Relaxed surfaces of TaW3B4 (Pm)

Miller indices refer to the conventional cell with roughly a = 5.9 Å, b = 3.1 Å, c = 4.5 Å, beta = 90.4°. A slab's termination, or an adsorbate's site, needn't be the most stable one. Unless it was free, the lattice is the bulk crystal's, which may come from another functional.

A (210) slab (16 B, 4 Ta and 12 W atoms), relaxed in RPBE with the first 16 atoms held:
32
Lattice="4.6054 0 0 -0.0374 8.6837 0 0 0 22.2355" pbc="T T F"
B 2.84 0.204 6.203
B 4.001 4.557 6.238
B 0.49 3.168 6.534
W 3.965 6.853 6.544
B 1.718 7.468 6.474
W 2.853 2.548 6.575
Ta 0.547 0.793 6.814
W 1.687 5.138 6.867
B 4.102 2.256 8.397
B 2.747 6.572 8.37
W 2.829 0.224 8.54
W 4.036 4.585 8.56
W 1.727 2.838 8.999
Ta 0.503 7.184 9.004
B 0.439 0.858 9.196
B 1.814 5.163 9.158
B 2.756 4.291 10.572
B 4.027 8.661 10.581
W 2.824 6.641 10.732
W 3.991 2.296 10.752
W 1.717 0.581 11.109
Ta 0.489 4.908 11.131
B 1.774 2.882 11.32
B 0.433 7.275 11.309
W 2.813 4.339 12.845
W 3.963 8.664 12.839
B 2.773 1.956 13.129
W 1.647 6.957 13.134
B 3.996 6.333 13.195
Ta 0.522 2.614 13.25
B 1.709 0.547 13.465
B 0.508 4.973 13.509

A (210) slab (16 B, 4 Ta and 12 W atoms), relaxed in RPBE with the first 16 atoms held:
32
Lattice="4.6054 0 0 -0.0374 8.6837 0 0 0 22.2355" pbc="T T F"
B 1.719 0.588 6.239
B 0.522 5.01 6.201
Ta 0.535 2.653 6.476
B 4.016 6.376 6.549
B 2.782 1.999 6.607
W 1.663 6.992 6.58
W 4.007 0.027 6.884
W 2.83 4.377 6.894
B 1.814 2.917 8.408
B 0.401 7.296 8.37
W 1.727 0.592 8.567
Ta 0.503 4.939 8.562
W 4.036 2.34 9.005
W 2.792 6.662 9.026
B 4.102 0.01 9.169
B 2.747 4.326 9.196
B 0.485 0.891 10.584
B 1.777 5.2 10.613
W 1.701 2.882 10.754
Ta 0.536 7.224 10.764
W 2.841 0.274 11.118
W 4.036 4.584 11.119
B 4.099 2.266 11.304
B 2.786 6.601 11.317
Ta 0.554 0.831 12.929
W 1.697 5.181 12.868
W 2.866 2.581 13.141
B 0.508 3.206 13.213
W 3.963 6.888 13.172
B 1.715 7.504 13.286
B 2.845 0.239 13.502
B 4.011 4.59 13.466

A (210) slab with N added as an adsorbate (32 B, 1 N, 8 Ta and 24 W atoms), relaxed in RPBE with the first 32 atoms held:
65
Lattice="-9.2107 0 0 -4.5679 -8.6837 0 0 0 22.2355" pbc="T T F"
B -10.938 -8.48 6.203
B -6.333 -8.48 6.203
B -9.778 -4.127 6.238
B -5.173 -4.127 6.238
B -8.684 -5.516 6.534
B -4.078 -5.516 6.534
W -9.814 -1.83 6.544
W -5.208 -1.83 6.544
B -7.455 -1.215 6.474
B -2.85 -1.215 6.474
W -10.926 -6.136 6.575
W -6.321 -6.136 6.575
Ta -13.231 -7.891 6.814
Ta -8.626 -7.891 6.814
W -7.486 -3.546 6.867
W -2.881 -3.546 6.867
B -9.677 -6.428 8.397
B -5.072 -6.428 8.397
B -6.427 -2.112 8.37
B -1.821 -2.112 8.37
W -10.949 -8.46 8.54
W -6.344 -8.46 8.54
W -9.743 -4.098 8.56
W -5.137 -4.098 8.56
W -12.052 -5.846 8.999
W -7.447 -5.846 8.999
Ta -8.67 -1.499 9.004
Ta -4.064 -1.499 9.004
B -8.734 -7.826 9.196
B -4.129 -7.826 9.196
B -7.359 -3.521 9.158
B -2.754 -3.521 9.158
B -11.025 -4.404 10.58
B -6.414 -4.383 10.578
B -5.144 -0.022 10.575
B -0.555 -0.021 10.596
W -5.172 -6.384 10.741
W -1.731 -2.055 10.725
W -6.343 -2.026 10.722
W -9.794 -6.396 10.755
W -12.075 -8.104 11.116
W -7.463 -8.108 11.119
Ta -8.68 -3.793 11.127
Ta -4.08 -3.784 11.126
B -7.407 -5.805 11.311
B -8.72 -1.422 11.291
B -4.135 -1.409 11.305
B -12.02 -5.813 11.355
W -5.231 -0.024 12.833
W -10.946 -4.37 12.852
W -6.389 -4.235 12.864
W -0.608 -0.074 12.857
B -11.015 -6.704 13.111
W -2.916 -1.792 13.113
W -7.539 -1.731 13.132
B -9.803 -2.374 13.227
B -5.163 -2.33 13.187
Ta -8.493 -6.11 13.288
Ta -4.165 -6.103 13.304
B -7.542 -8.307 13.53
B -12.043 -8.116 13.463
B -8.712 -3.707 13.489
B -4.031 -3.699 13.472
B -6.323 -7.153 13.896
N -6.328 -5.787 14.158

A (210) slab with N added as an adsorbate (32 B, 1 N, 8 Ta and 24 W atoms), relaxed in RPBE with the first 32 atoms held:
65
Lattice="-9.2107 0 0 -4.5679 -8.6837 0 0 0 22.2355" pbc="T T F"
B -10.938 -8.48 6.203
B -6.333 -8.48 6.203
B -9.778 -4.127 6.238
B -5.173 -4.127 6.238
B -8.684 -5.516 6.534
B -4.078 -5.516 6.534
W -9.814 -1.83 6.544
W -5.208 -1.83 6.544
B -7.455 -1.215 6.474
B -2.85 -1.215 6.474
W -10.926 -6.136 6.575
W -6.321 -6.136 6.575
Ta -13.231 -7.891 6.814
Ta -8.626 -7.891 6.814
W -7.486 -3.546 6.867
W -2.881 -3.546 6.867
B -9.677 -6.428 8.397
B -5.072 -6.428 8.397
B -6.427 -2.112 8.37
B -1.821 -2.112 8.37
W -10.949 -8.46 8.54
W -6.344 -8.46 8.54
W -9.743 -4.098 8.56
W -5.137 -4.098 8.56
W -12.052 -5.846 8.999
W -7.447 -5.846 8.999
Ta -8.67 -1.499 9.004
Ta -4.064 -1.499 9.004
B -8.734 -7.826 9.196
B -4.129 -7.826 9.196
B -7.359 -3.521 9.158
B -2.754 -3.521 9.158
B -11.025 -4.394 10.571
B -6.416 -4.393 10.563
B -5.139 -0.022 10.571
B -0.534 -0.017 10.568
W -5.18 -6.379 10.743
W -6.357 -2.031 10.733
W -1.746 -2.047 10.724
W -9.782 -6.384 10.756
W -12.056 -8.107 11.104
W -7.447 -8.094 11.102
Ta -4.091 -3.773 11.124
Ta -8.673 -3.784 11.153
B -7.386 -5.801 11.34
B -8.767 -1.434 11.344
B -4.125 -1.404 11.304
B -11.975 -5.795 11.353
W -5.175 -8.632 12.819
W -6.31 -4.334 12.822
W -5.193 -0.017 12.823
B -11.068 -6.73 12.915
W -10.975 -4.298 12.892
B -9.747 -2.233 12.92
W -7.478 -1.715 13.149
W -2.913 -1.711 13.129
B -6.419 -6.704 13.154
B -5.162 -2.338 13.232
Ta -8.665 -6.063 13.335
Ta -4.068 -6.058 13.254
B -12.08 -8.134 13.444
B -7.456 -8.13 13.476
B -4.021 -3.691 13.51
B -8.673 -3.581 13.699
N -9.478 -4.561 14.404

A (210) slab (32 B, 8 Ta and 24 W atoms), relaxed in RPBE with the first 32 atoms held:
64
Lattice="-9.2107 0 0 -4.5679 -8.6837 0 0 0 22.2355" pbc="T T F"
B -10.938 -8.48 6.203
B -6.333 -8.48 6.203
B -9.778 -4.127 6.238
B -5.173 -4.127 6.238
B -8.684 -5.516 6.534
B -4.078 -5.516 6.534
W -9.814 -1.83 6.544
W -5.208 -1.83 6.544
B -7.455 -1.215 6.474
B -2.85 -1.215 6.474
W -10.926 -6.136 6.575
W -6.321 -6.136 6.575
Ta -13.231 -7.891 6.814
Ta -8.626 -7.891 6.814
W -7.486 -3.546 6.867
W -2.881 -3.546 6.867
B -9.677 -6.428 8.397
B -5.072 -6.428 8.397
B -6.427 -2.112 8.37
B -1.821 -2.112 8.37
W -10.949 -8.46 8.54
W -6.344 -8.46 8.54
W -9.743 -4.098 8.56
W -5.137 -4.098 8.56
W -12.052 -5.846 8.999
W -7.447 -5.846 8.999
Ta -8.67 -1.499 9.004
Ta -4.064 -1.499 9.004
B -8.734 -7.826 9.196
B -4.129 -7.826 9.196
B -7.359 -3.521 9.158
B -2.754 -3.521 9.158
B -11.023 -4.394 10.571
B -6.418 -4.394 10.572
B -5.146 -0.025 10.579
B -0.541 -0.025 10.579
W -6.349 -2.043 10.732
W -1.743 -2.043 10.733
W -9.791 -6.39 10.752
W -5.186 -6.39 10.752
W -12.061 -8.105 11.108
W -7.456 -8.105 11.108
Ta -8.685 -3.777 11.13
Ta -4.079 -3.777 11.13
B -12.004 -5.803 11.324
B -7.401 -5.803 11.322
B -8.739 -1.409 11.309
B -4.133 -1.41 11.31
W -10.968 -4.342 12.844
W -6.364 -4.345 12.844
W -5.212 -0.022 12.836
W -0.607 -0.02 12.837
B -11.011 -6.727 13.116
B -6.405 -6.728 13.123
W -7.529 -1.728 13.136
W -2.924 -1.728 13.136
B -5.181 -2.351 13.197
B -9.786 -2.349 13.198
Ta -8.655 -6.07 13.253
Ta -4.051 -6.069 13.252
B -12.073 -8.137 13.465
B -7.468 -8.137 13.466
B -8.669 -3.712 13.51
B -4.062 -3.713 13.51
